Relaxed structures: Cmcm Ca3VN3(010) on Fd-3m C(111)

1 cell of Ca3VN3(010) on 8 of C(111), with [001] along [10-1]; the film is strained by +2.6% and −0.3% in the plane and −0.7% along its normal. The learned potential PET-MAD placed the film on the substrate, for up to three pairs of terminations. DFT then relaxed up to 6 Å on each side of the interface, with the rest of the substrate held and the rest of the film rigid, and the same atoms of each slab alone.

The interface (112 C, 30 Ca, 8 H, 30 N and 10 V atoms), relaxed in r2SCAN+rVV10:
190
Lattice="5.0329 0 0 0 8.7173 0 0 0 53.76" pbc="T T F"
H 1.26 0.726 7.09
H 3.776 0.726 7.09
H 0.002 2.905 7.09
H 2.518 2.905 7.09
H 1.26 5.085 7.09
H 3.776 5.085 7.09
H 0.002 7.264 7.09
H 2.518 7.264 7.09
C 1.259 0.726 8.19
C 3.775 0.726 8.19
C 0 2.905 8.19
C 2.517 2.905 8.19
C 1.259 5.085 8.19
C 3.775 5.085 8.19
C 0 7.264 8.19
C 2.517 7.264 8.19
C 0.001 1.452 8.674
C 2.517 1.452 8.674
C 1.259 3.631 8.674
C 3.775 3.631 8.674
C 0.001 5.811 8.674
C 2.517 5.811 8.674
C 1.259 7.99 8.674
C 3.775 7.99 8.674
C 0 1.452 10.216
C 2.517 1.452 10.216
C 1.258 3.632 10.216
C 3.775 3.632 10.216
C 0 5.811 10.216
C 2.517 5.811 10.216
C 1.258 7.99 10.216
C 3.775 7.99 10.216
C 0 0 10.729
C 2.517 0 10.729
C 1.259 2.179 10.729
C 3.775 2.179 10.729
C 0 4.358 10.729
C 2.517 4.358 10.729
C 1.259 6.537 10.729
C 3.775 6.537 10.729
C 0 0 12.266
C 2.517 0 12.266
C 1.258 2.179 12.266
C 3.775 2.179 12.266
C 0 4.359 12.266
C 2.517 4.359 12.266
C 1.258 6.538 12.266
C 3.775 6.538 12.266
C 1.258 0.726 12.78
C 3.775 0.726 12.78
C 0 2.906 12.78
C 2.517 2.906 12.78
C 1.258 5.085 12.78
C 3.775 5.085 12.78
C 0 7.264 12.78
C 2.517 7.264 12.78
C 1.258 0.726 14.321
C 3.775 0.726 14.321
C 0 2.906 14.321
C 2.517 2.906 14.321
C 1.258 5.085 14.321
C 3.775 5.085 14.321
C 0 7.264 14.321
C 2.517 7.264 14.321
C 0 1.453 14.835
C 2.517 1.453 14.835
C 1.258 3.632 14.835
C 3.775 3.632 14.835
C 0 5.811 14.835
C 2.517 5.811 14.835
C 1.258 7.991 14.835
C 3.775 7.991 14.835
C 0 1.453 16.375
C 2.517 1.453 16.375
C 1.258 3.632 16.375
C 3.775 3.632 16.375
C 0 5.811 16.375
C 2.517 5.811 16.375
C 1.258 7.991 16.375
C 3.775 7.991 16.375
C 0 0 16.889
C 2.517 0 16.889
C 1.258 2.179 16.889
C 3.775 2.179 16.889
C 0 4.359 16.889
C 2.517 4.359 16.889
C 1.258 6.538 16.889
C 3.775 6.538 16.889
C 0.002 0.002 18.441
C 2.515 0.001 18.442
C 1.257 2.183 18.447
C 3.774 2.184 18.435
C 2.52 4.359 18.445
C 5.031 4.362 18.445
C 1.259 6.538 18.438
C 3.777 6.537 18.442
C 1.258 0.729 18.934
C 3.775 0.731 18.928
C 2.522 2.91 18.942
C 5.026 2.912 18.94
C 1.26 5.085 18.915
C 0.003 7.264 18.92
C 2.516 7.263 18.92
C 3.775 5.086 18.953
C 3.773 0.739 20.539
C 0.001 2.913 20.532
C 2.513 2.911 20.533
C 1.258 0.739 20.584
C 1.261 5.095 20.606
C 3.779 5.1 20.57
C 0.003 7.272 20.557
C 2.516 7.27 20.558
C 1.258 3.653 20.877
C 0.003 5.82 20.931
C 2.521 5.818 20.931
C 1.26 8.011 20.892
C 3.776 7.993 20.892
C 2.515 1.466 20.966
C 5.032 1.466 20.962
C 3.773 3.635 21.096
N 3.772 3.593 22.582
Ca 3.766 0.394 23.011
Ca 1.252 2.642 23.055
Ca 1.25 6.803 23.112
N 1.246 0.388 23.569
N 3.765 6.631 23.57
V 3.769 4.932 23.85
V 1.252 0.417 25.283
N 3.769 4.664 25.675
N 1.253 2.152 25.916
Ca 3.769 7.221 25.945
Ca 1.253 4.737 25.963
N 1.252 7.448 25.973
Ca 3.769 2.275 26.055
Ca 1.251 2.291 28.342
Ca 3.769 4.75 28.269
Ca 1.254 7.211 28.342
N 3.77 2.05 28.432
N 1.252 4.749 28.441
N 3.768 7.455 28.429
V 3.769 0.394 29.161
V 1.253 4.751 30.255
N 3.769 0.393 30.975
N 1.25 3.096 30.991
N 1.255 6.41 30.979
Ca 1.252 0.393 31.147
Ca 3.769 2.851 31.076
Ca 3.769 6.652 31.072
Ca 3.769 0.392 33.39
Ca 1.254 2.853 33.462
Ca 1.251 6.65 33.462
N 1.252 0.391 33.561
N 3.768 3.097 33.55
N 3.77 6.409 33.552
V 3.769 4.752 34.282
V 1.253 0.393 35.375
N 1.255 2.052 36.099
N 3.769 4.751 36.096
N 1.25 7.455 36.111
Ca 3.769 2.294 36.193
Ca 3.769 7.21 36.196
Ca 1.252 4.751 36.267
Ca 3.769 4.75 38.511
Ca 1.251 2.291 38.583
Ca 1.254 7.211 38.583
N 3.77 2.05 38.673
N 1.252 4.749 38.682
N 3.768 7.455 38.67
V 3.769 0.394 39.402
V 1.253 4.751 40.496
N 3.769 0.393 41.216
N 1.25 3.096 41.232
N 1.255 6.41 41.22
Ca 3.769 2.851 41.317
Ca 3.769 6.652 41.313
Ca 1.252 0.393 41.388
Ca 3.77 0.388 43.6
Ca 1.254 2.858 43.693
Ca 1.252 6.637 43.69
N 1.252 0.388 43.761
N 3.769 3.067 43.763
N 3.769 6.433 43.764
V 3.773 4.748 44.437
V 1.256 0.386 45.567
N 1.248 2.089 46.193
N 3.764 4.748 46.222
N 1.244 7.396 46.193
Ca 3.768 2.383 46.263
Ca 3.771 7.111 46.265
Ca 1.253 4.752 46.565

The strained slab of Cmcm Ca3VN3(010) alone (30 Ca, 30 N and 10 V atoms), relaxed in r2SCAN+rVV10:
70
Lattice="5.0329 0 0 0 8.7173 0 0 0 38.4" pbc="T T F"
Ca 3.776 0.258 7.454
Ca 1.26 2.635 7.749
Ca 1.259 6.594 7.748
N 1.256 0.256 7.768
N 3.774 2.907 7.803
N 3.774 6.321 7.802
V 3.777 4.614 8.439
V 1.26 0.256 9.555
N 1.259 1.94 10.238
N 3.776 4.615 10.243
N 1.259 7.288 10.238
Ca 3.776 2.14 10.328
Ca 3.777 7.089 10.327
Ca 1.26 4.616 10.425
Ca 3.776 4.616 12.64
Ca 1.258 2.157 12.712
Ca 1.262 7.077 12.713
N 3.777 1.915 12.803
N 1.26 4.615 12.812
N 3.776 7.321 12.8
V 3.776 0.259 13.532
V 1.26 4.617 14.625
N 3.776 0.258 15.346
N 1.262 6.276 15.35
Ca 3.776 2.717 15.447
N 1.258 2.962 15.362
Ca 3.776 6.518 15.443
Ca 1.26 0.258 15.518
Ca 3.776 0.257 17.761
Ca 1.262 2.718 17.833
Ca 1.258 6.516 17.833
N 1.26 0.256 17.932
N 3.776 2.962 17.921
N 3.777 6.274 17.923
V 3.776 4.618 18.652
V 1.26 0.258 19.746
N 1.262 1.917 20.47
N 3.776 4.617 20.466
N 1.258 7.321 20.482
Ca 3.776 2.159 20.563
Ca 1.26 4.617 20.638
Ca 3.776 7.075 20.567
Ca 3.776 4.616 22.881
N 3.777 1.915 23.044
Ca 1.258 2.157 22.954
Ca 1.262 7.077 22.954
N 3.776 7.321 23.041
N 1.26 4.615 23.053
V 3.776 0.259 23.773
V 1.26 4.617 24.866
N 3.776 0.258 25.587
N 1.258 2.962 25.603
N 1.262 6.276 25.591
Ca 3.776 2.717 25.688
Ca 3.776 6.518 25.684
Ca 1.26 0.258 25.759
Ca 3.777 0.254 27.971
N 1.259 0.254 28.131
Ca 1.261 2.723 28.064
N 3.776 2.932 28.134
N 3.776 6.299 28.135
Ca 1.259 6.503 28.06
V 3.78 4.614 28.807
V 1.263 0.252 29.938
N 1.256 1.955 30.564
Ca 3.776 2.248 30.634
N 3.771 4.614 30.593
Ca 3.778 6.977 30.636
N 1.251 7.262 30.564
Ca 1.26 4.618 30.936
